Relaxed structures from a DFT study of tBuCOOH adsorbed on amorphous HfO2 with 6.7 OH per nm²

They can include metastable forms and reference structures, such as a clean host or a free molecule. Learned potentials proposed many of the starting structures, and made any amorphous part.

A slab (C5H24Hf28O65), relaxed in r2SCAN+rVV10 with the first 49 atoms held:
122
Lattice="11.0452 0 0 -0.3012 10.8186 0 0 0 34" pbc="T T F"
H 3.936 6.808 5
O 4.146 7.473 5.655
H 0.503 1.544 6.021
H 2.618 3.776 6.006
O 1.034 0.885 6.479
O 1.971 3.436 6.627
H 6.892 8.544 6.691
O 1.544 9.102 6.869
O 9.528 8.735 7.066
Hf 3.057 7.979 7.209
H 4.377 10.627 7.22
O 2.018 6.307 7.3
O 4.565 9.685 7.311
O 6.901 8.257 7.61
Hf -0.088 9.996 7.559
O 10.165 4.413 7.75
Hf 2.333 1.742 7.914
O 4.261 1.958 7.916
Hf 1.026 4.792 7.981
H 6.879 6.044 7.958
O 9.872 0.572 8.287
O 6.962 5.309 8.578
O 7.571 2.533 8.751
Hf 8.725 8.243 8.782
O 1.72 0.124 8.932
Hf 5.617 9.168 9.042
O 1.548 3.061 9.13
Hf 8.717 4.309 9.109
O 3.958 7.954 9.117
Hf 5.618 2.347 9.356
O 9.403 6.454 9.389
O 10.53 9.066 9.431
O 5.564 0.263 9.567
Hf 8.797 1.012 9.78
O 7.66 9.826 9.836
O 0.983 5.385 9.872
O 5.046 4.194 9.951
O 6.887 7.56 9.973
O 9.74 2.813 10.215
Hf 6.206 5.764 10.69
O 1.466 8.172 10.661
Hf 0.733 10.249 10.7
Hf -0.152 6.857 10.828
Hf 0.517 3.438 10.92
O 7.726 4.499 10.956
O 4.279 2.079 11.061
O 6.846 1.814 11.203
Hf 3.387 7.977 11.179
O 5.192 9.052 11.168
O 9.953 0.154 11.258
O 0.977 1.477 11.334
O 4.174 6.112 11.332
O 2.782 10.163 11.541
Hf 5.184 0.304 11.646
O 10.298 5.038 11.591
Hf 4.026 3.998 11.77
O 9.401 8.084 11.793
Hf 7.377 8.727 11.762
O 2.084 3.87 12.165
O 6.732 6.907 12.479
O 6.677 10.461 12.549
Hf 7.473 3.105 12.624
O 5.774 4.245 12.608
O 0.432 9.899 12.723
O 0.383 6.869 12.922
Hf 10.777 1.063 12.959
O -0.087 3.149 13.217
O 3.011 8.107 13.246
O 8.851 1.692 13.253
O 4.37 0.186 13.502
Hf 10.217 5.142 13.572
Hf 10.16 8.563 13.744
Hf 2.233 10.077 13.741
O 8.277 4.688 13.796
H 5.809 4.843 13.927
O 7.98 8.786 13.858
O 3.205 5.208 14.013
O 1.541 1.222 14.066
O 6.528 1.862 14.085
Hf 1.855 3.31 14.158
Hf 7.92 0.149 14.258
O 3.885 2.862 14.289
Hf 7.411 6.685 14.371
Hf 1.929 6.796 14.378
O 9.693 10.512 14.457
O 9.451 6.818 14.626
O 0.743 5.041 14.811
O 5.894 5.28 14.852
O 0.977 8.607 14.863
Hf 4.907 1.297 15.081
O 6.043 10.554 15.594
H 10.483 0.342 15.734
O 3.054 10.679 15.694
Hf 4.181 4.656 15.788
H 5.942 9.607 15.813
O 6.586 7.646 15.924
O 8.457 1.312 16.141
O 2.327 3.596 16.249
O 2.949 6.438 16.179
H 2.417 10.766 16.409
H 8.419 3.948 16.52
H 6.008 7.133 16.509
O 10.619 0.951 16.561
O 4.994 2.776 16.614
H 1.669 4.213 16.589
H 10.18 4.18 16.55
C 9.484 1.547 16.791
H 3.161 6.903 16.992
C 9.303 3.951 17.162
O 4.918 5.499 17.485
H 5.19 2.757 17.552
C 9.462 2.599 17.882
H 9.202 4.747 17.904
H 5.696 5.155 17.928
H 7.33 2.342 18.149
H 0.58 2.728 18.096
C 10.74 2.58 18.716
C 8.232 2.347 18.761
H 10.854 1.631 19.241
H 8.302 1.388 19.278
H 8.155 3.137 19.511
H 10.697 3.378 19.46

A slab (C5H24Hf28O65), relaxed in r2SCAN+rVV10 with the first 49 atoms held:
122
Lattice="11.0452 0 0 -0.3012 10.8186 0 0 0 34" pbc="T T F"
H 3.936 6.808 5
O 4.146 7.473 5.655
H 0.503 1.544 6.021
H 2.618 3.776 6.006
O 1.034 0.885 6.479
O 1.971 3.436 6.627
H 6.892 8.544 6.691
O 1.544 9.102 6.869
O 9.528 8.735 7.066
Hf 3.057 7.979 7.209
H 4.377 10.627 7.22
O 2.018 6.307 7.3
O 4.565 9.685 7.311
O 6.901 8.257 7.61
Hf -0.088 9.996 7.559
O 10.165 4.413 7.75
Hf 2.333 1.742 7.914
O 4.261 1.958 7.916
Hf 1.026 4.792 7.981
H 6.879 6.044 7.958
O 9.872 0.572 8.287
O 6.962 5.309 8.578
O 7.571 2.533 8.751
Hf 8.725 8.243 8.782
O 1.72 0.124 8.932
Hf 5.617 9.168 9.042
O 1.548 3.061 9.13
Hf 8.717 4.309 9.109
O 3.958 7.954 9.117
Hf 5.618 2.347 9.356
O 9.403 6.454 9.389
O 10.53 9.066 9.431
O 5.564 0.263 9.567
Hf 8.797 1.012 9.78
O 7.66 9.826 9.836
O 0.983 5.385 9.872
O 5.046 4.194 9.951
O 6.887 7.56 9.973
O 9.74 2.813 10.215
Hf 6.206 5.764 10.69
O 1.466 8.172 10.661
Hf 0.733 10.249 10.7
Hf -0.152 6.857 10.828
Hf 0.517 3.438 10.92
O 7.726 4.499 10.956
O 4.279 2.079 11.061
O 6.846 1.814 11.203
Hf 3.387 7.977 11.179
O 5.192 9.052 11.168
O 9.964 0.163 11.254
O 0.993 1.489 11.344
O 4.183 6.123 11.348
O 2.768 10.171 11.544
Hf 5.194 0.305 11.64
O 10.29 5.045 11.598
Hf 4.041 3.957 11.82
O 9.408 8.095 11.8
Hf 7.383 8.727 11.761
O 2.071 3.985 12.15
O 6.755 6.918 12.484
O 6.691 10.469 12.542
Hf 7.489 3.135 12.598
O 5.814 4.31 12.601
O 0.423 9.91 12.728
O 0.384 6.873 12.933
Hf 10.773 1.07 12.959
O 8.851 1.71 13.247
O -0.074 3.153 13.191
O 2.994 8.113 13.252
O 4.41 0.099 13.499
Hf 10.236 5.146 13.582
Hf 2.232 10.077 13.738
O 8.302 4.689 13.829
Hf 10.155 8.587 13.751
O 3.863 2.816 13.891
H 5.829 4.881 13.912
O 7.985 8.803 13.864
O 6.511 1.891 14.029
O 1.524 1.233 14.074
Hf 1.868 3.311 14.099
O 3.236 5.266 14.08
Hf 7.896 0.185 14.251
Hf 7.441 6.717 14.382
Hf 1.908 6.813 14.384
O 9.673 10.541 14.476
O 9.479 6.833 14.636
O 0.765 5.004 14.826
O 5.916 5.325 14.845
O 0.975 8.632 14.87
Hf 4.833 1.398 14.967
O 6.012 10.686 15.598
H 10.428 0.404 15.728
O 3.031 10.787 15.682
Hf 4.215 4.836 15.83
H 5.848 9.759 15.84
O 6.658 7.657 15.957
O 8.427 1.477 16.111
O 2.59 3.439 16.146
O 2.893 6.523 16.221
H 2.66 0.143 16.347
O 5.207 2.978 16.398
H 6.166 3.091 16.436
O 10.571 1.03 16.549
H 6.095 7.166 16.577
H 1.902 3.77 16.734
C 9.456 1.667 16.77
H 8.228 4.082 16.889
H 10.865 4.06 17.039
H 3.05 7.023 17.025
O 4.928 5.716 17.506
C 9.479 2.639 17.937
C 10.782 3.442 17.938
C 8.277 3.578 17.859
H 0.596 2.773 18.002
H 7.349 3.028 18.023
H 5.586 5.25 18.029
H 8.36 4.34 18.637
H 10.796 4.106 18.804
H 8.488 1.175 19.217
C 9.394 1.783 19.213
H 10.258 1.123 19.298
H 9.371 2.441 20.084

A slab (C5H24Hf28O65), relaxed in r2SCAN+rVV10 with the first 49 atoms held:
122
Lattice="11.0452 0 0 -0.3012 10.8186 0 0 0 34" pbc="T T F"
H 3.936 6.808 5
O 4.146 7.473 5.655
H 0.503 1.544 6.021
H 2.618 3.776 6.006
O 1.034 0.885 6.479
O 1.971 3.436 6.627
H 6.892 8.544 6.691
O 1.544 9.102 6.869
O 9.528 8.735 7.066
Hf 3.057 7.979 7.209
H 4.377 10.627 7.22
O 2.018 6.307 7.3
O 4.565 9.685 7.311
O 6.901 8.257 7.61
Hf -0.088 9.996 7.559
O 10.165 4.413 7.75
Hf 2.333 1.742 7.914
O 4.261 1.958 7.916
Hf 1.026 4.792 7.981
H 6.879 6.044 7.958
O 9.872 0.572 8.287
O 6.962 5.309 8.578
O 7.571 2.533 8.751
Hf 8.725 8.243 8.782
O 1.72 0.124 8.932
Hf 5.617 9.168 9.042
O 1.548 3.061 9.13
Hf 8.717 4.309 9.109
O 3.958 7.954 9.117
Hf 5.618 2.347 9.356
O 9.403 6.454 9.389
O 10.53 9.066 9.431
O 5.564 0.263 9.567
Hf 8.797 1.012 9.78
O 7.66 9.826 9.836
O 0.983 5.385 9.872
O 5.046 4.194 9.951
O 6.887 7.56 9.973
O 9.74 2.813 10.215
Hf 6.206 5.764 10.69
O 1.466 8.172 10.661
Hf 0.733 10.249 10.7
Hf -0.152 6.857 10.828
Hf 0.517 3.438 10.92
O 7.726 4.499 10.956
O 4.279 2.079 11.061
O 6.846 1.814 11.203
Hf 3.387 7.977 11.179
O 5.192 9.052 11.168
O 9.985 0.158 11.235
O 0.994 1.486 11.342
O 4.177 6.113 11.333
O 2.796 10.168 11.547
Hf 5.185 0.299 11.637
O 10.292 5.04 11.592
Hf 4.029 3.995 11.773
O 9.398 8.092 11.794
Hf 7.374 8.719 11.761
O 2.083 3.901 12.162
O 6.735 6.893 12.475
O 6.686 10.464 12.541
Hf 7.481 3.122 12.61
O 5.777 4.252 12.612
O 0.454 9.895 12.72
O 0.383 6.87 12.919
Hf 10.787 1.059 12.974
O 8.851 1.702 13.193
O -0.084 3.155 13.222
O 3.012 8.106 13.246
O 4.42 0.134 13.517
Hf 10.215 5.151 13.575
Hf 10.15 8.584 13.741
Hf 2.239 10.071 13.746
O 8.277 4.689 13.813
H 5.812 4.85 13.939
O 7.944 8.764 13.861
O 3.204 5.223 14.031
O 1.563 1.233 14.069
O 6.551 1.867 14.11
Hf 1.843 3.324 14.144
Hf 7.956 0.167 14.22
O 3.889 2.871 14.219
O 9.658 10.501 14.348
Hf 7.409 6.704 14.375
Hf 1.915 6.805 14.376
O 9.449 6.829 14.629
O 0.738 5.045 14.815
O 5.891 5.292 14.861
O 0.987 8.617 14.861
Hf 4.874 1.348 15.029
O 6.125 10.578 15.714
O 3.08 10.699 15.698
Hf 4.172 4.695 15.8
H 5.992 9.611 15.83
O 6.56 7.678 15.921
O 8.68 1.391 16.029
O 2.355 3.573 16.228
O 2.92 6.452 16.19
H 10.14 3.499 16.337
H 2.446 10.797 16.414
H 5.976 7.163 16.5
O 5.011 2.804 16.58
H 1.675 4.149 16.597
H 7.714 4.18 16.919
H 6.923 0.388 17.038
H 3.128 6.924 16.999
C 8.313 1.645 17.175
H 10.976 2.277 17.297
C 10.293 3.126 17.35
H 5.382 2.765 17.463
O 4.897 5.565 17.484
O 7.31 1.022 17.747
C 7.998 3.938 17.947
H 10.761 3.917 17.94
H 5.674 5.235 17.938
C 8.965 2.738 17.993
H 8.483 4.809 18.391
H 7.098 3.718 18.527
C 9.17 2.282 19.439
H 9.851 1.43 19.488
H 8.228 1.995 19.903
H 9.608 3.099 20.016

A slab (C5H24Hf28O65), relaxed in r2SCAN+rVV10 with the first 49 atoms held:
122
Lattice="11.0452 0 0 -0.3012 10.8186 0 0 0 34" pbc="T T F"
H 3.936 6.808 5
O 4.146 7.473 5.655
H 0.503 1.544 6.021
H 2.618 3.776 6.006
O 1.034 0.885 6.479
O 1.971 3.436 6.627
H 6.892 8.544 6.691
O 1.544 9.102 6.869
O 9.528 8.735 7.066
Hf 3.057 7.979 7.209
H 4.377 10.627 7.22
O 2.018 6.307 7.3
O 4.565 9.685 7.311
O 6.901 8.257 7.61
Hf -0.088 9.996 7.559
O 10.165 4.413 7.75
Hf 2.333 1.742 7.914
O 4.261 1.958 7.916
Hf 1.026 4.792 7.981
H 6.879 6.044 7.958
O 9.872 0.572 8.287
O 6.962 5.309 8.578
O 7.571 2.533 8.751
Hf 8.725 8.243 8.782
O 1.72 0.124 8.932
Hf 5.617 9.168 9.042
O 1.548 3.061 9.13
Hf 8.717 4.309 9.109
O 3.958 7.954 9.117
Hf 5.618 2.347 9.356
O 9.403 6.454 9.389
O 10.53 9.066 9.431
O 5.564 0.263 9.567
Hf 8.797 1.012 9.78
O 7.66 9.826 9.836
O 0.983 5.385 9.872
O 5.046 4.194 9.951
O 6.887 7.56 9.973
O 9.74 2.813 10.215
Hf 6.206 5.764 10.69
O 1.466 8.172 10.661
Hf 0.733 10.249 10.7
Hf -0.152 6.857 10.828
Hf 0.517 3.438 10.92
O 7.726 4.499 10.956
O 4.279 2.079 11.061
O 6.846 1.814 11.203
Hf 3.387 7.977 11.179
O 5.192 9.052 11.168
O 9.959 0.16 11.261
O 0.982 1.476 11.339
O 4.176 6.114 11.33
O 2.797 10.174 11.549
Hf 5.155 0.3 11.637
O 10.294 5.04 11.591
Hf 7.386 8.697 11.747
Hf 4.028 4.002 11.77
O 9.411 8.092 11.79
O 2.089 3.87 12.152
O 6.752 6.882 12.477
O 6.688 10.457 12.495
Hf 7.481 3.127 12.612
O 5.775 4.252 12.612
O 0.454 9.903 12.73
O 0.394 6.873 12.914
Hf 10.785 1.059 12.986
O -0.076 3.153 13.213
O 3.025 8.109 13.242
O 8.859 1.724 13.251
O 4.422 0.173 13.526
Hf 10.222 5.154 13.573
O 8.283 4.695 13.805
Hf 10.16 8.597 13.751
O 7.956 8.767 13.831
Hf 2.256 10.088 13.757
H 5.793 4.901 13.899
O 3.209 5.192 13.992
Hf 7.916 0.133 14.144
O 1.565 1.223 14.073
O 6.573 1.874 14.107
Hf 1.855 3.312 14.144
O 3.893 2.854 14.278
Hf 7.423 6.704 14.395
Hf 1.932 6.801 14.364
O 9.634 10.522 14.396
O 9.467 6.839 14.621
O 0.756 5.048 14.797
O 5.865 5.338 14.83
O 1.002 8.61 14.862
Hf 4.943 1.325 15.108
H 9.417 3.186 15.709
Hf 4.186 4.629 15.747
O 3.12 10.672 15.705
O 6.236 10.686 15.692
O 6.586 7.744 15.897
H 6.151 9.746 15.956
O 2.338 3.599 16.235
O 2.96 6.415 16.173
H 6.054 7.266 16.546
H 2.531 10.711 16.463
H 10.791 2.459 16.585
C 9.724 2.694 16.636
O 5.015 2.807 16.587
H 1.663 4.209 16.559
H 9.177 1.75 16.718
H 10.187 5.397 16.905
H 3.198 6.955 16.929
H 5.718 2.919 17.272
O 7.655 5.062 17.27
H 6.631 5.203 17.316
O 5.137 5.47 17.422
C 7.954 3.896 17.802
C 10.286 4.848 17.841
C 9.44 3.576 17.867
H 0.292 4.582 17.984
O 7.106 3.099 18.191
H 4.929 5.174 18.312
H 10.003 5.517 18.656
H 10.776 2.473 19.146
C 9.727 2.774 19.138
H 9.103 1.883 19.185
H 9.536 3.374 20.03

A slab (C5H24Hf28O65), relaxed in r2SCAN+rVV10 with the first 49 atoms held:
122
Lattice="11.0452 0 0 -0.3012 10.8186 0 0 0 34" pbc="T T F"
H 3.936 6.808 5
O 4.146 7.473 5.655
H 0.503 1.544 6.021
H 2.618 3.776 6.006
O 1.034 0.885 6.479
O 1.971 3.436 6.627
H 6.892 8.544 6.691
O 1.544 9.102 6.869
O 9.528 8.735 7.066
Hf 3.057 7.979 7.209
H 4.377 10.627 7.22
O 2.018 6.307 7.3
O 4.565 9.685 7.311
O 6.901 8.257 7.61
Hf -0.088 9.996 7.559
O 10.165 4.413 7.75
Hf 2.333 1.742 7.914
O 4.261 1.958 7.916
Hf 1.026 4.792 7.981
H 6.879 6.044 7.958
O 9.872 0.572 8.287
O 6.962 5.309 8.578
O 7.571 2.533 8.751
Hf 8.725 8.243 8.782
O 1.72 0.124 8.932
Hf 5.617 9.168 9.042
O 1.548 3.061 9.13
Hf 8.717 4.309 9.109
O 3.958 7.954 9.117
Hf 5.618 2.347 9.356
O 9.403 6.454 9.389
O 10.53 9.066 9.431
O 5.564 0.263 9.567
Hf 8.797 1.012 9.78
O 7.66 9.826 9.836
O 0.983 5.385 9.872
O 5.046 4.194 9.951
O 6.887 7.56 9.973
O 9.74 2.813 10.215
Hf 6.206 5.764 10.69
O 1.466 8.172 10.661
Hf 0.733 10.249 10.7
Hf -0.152 6.857 10.828
Hf 0.517 3.438 10.92
O 7.726 4.499 10.956
O 4.279 2.079 11.061
O 6.846 1.814 11.203
Hf 3.387 7.977 11.179
O 5.192 9.052 11.168
O 9.971 0.175 11.237
O 1 1.496 11.356
O 4.184 6.128 11.356
O 2.783 10.165 11.537
Hf 5.205 0.301 11.648
O 10.286 5.051 11.59
Hf 4.035 3.954 11.812
O 9.402 8.108 11.812
Hf 7.372 8.741 11.771
O 2.063 4.029 12.159
O 6.78 6.884 12.446
Hf 7.477 3.107 12.612
O 5.803 4.324 12.618
O 6.676 10.456 12.609
O 0.447 9.903 12.718
O 0.405 6.861 12.92
Hf 10.736 1.064 12.972
O -0.086 3.162 13.179
O 8.821 1.714 13.299
O 3 8.141 13.269
O 4.366 0.195 13.484
Hf 10.265 5.138 13.571
Hf 10.144 8.603 13.75
Hf 2.23 10.104 13.727
O 3.837 2.881 13.842
O 8.3 4.725 13.786
H 5.778 4.963 13.857
O 7.906 8.692 13.899
O 1.502 1.257 14.097
O 6.499 1.939 14.087
Hf 1.852 3.316 14.089
O 3.257 5.343 14.112
Hf 7.506 6.64 14.288
O 9.629 10.492 14.293
Hf 7.896 0.153 14.378
Hf 1.885 6.85 14.383
O 9.512 6.815 14.631
O 0.783 5.011 14.826
O 5.882 5.442 14.802
O 0.961 8.643 14.879
Hf 4.784 1.485 14.961
O 5.837 10.791 15.61
O 3.015 10.808 15.688
Hf 4.2 4.939 15.826
H 5.536 9.962 15.988
O 2.601 3.495 16.148
O 8.611 1.227 16.23
O 6.913 7.421 16.228
H 2.615 0.164 16.323
O 2.857 6.561 16.269
O 5.189 3.099 16.395
H 6.152 3.181 16.421
O 8.167 9.87 16.444
H 7.318 8.235 16.591
H 1.883 3.85 16.685
H 0.35 1.009 16.844
H 6.232 6.947 16.816
C 8.873 0.171 16.881
H 0.036 10.067 16.984
H 2.97 7.1 17.054
O 5.135 5.94 17.408
C 0.168 0.179 17.532
H 5.621 5.382 18.021
C 9.78 0.244 18.097
H 9.746 2.411 18.168
H 0.883 0.239 18.358
H 9.403 8.932 18.505
C 9.573 1.567 18.834
C 9.234 9.876 19.025
H 8.555 1.645 19.222
H 8.21 9.879 19.406
H 10.265 1.634 19.676
H 9.913 9.926 19.879
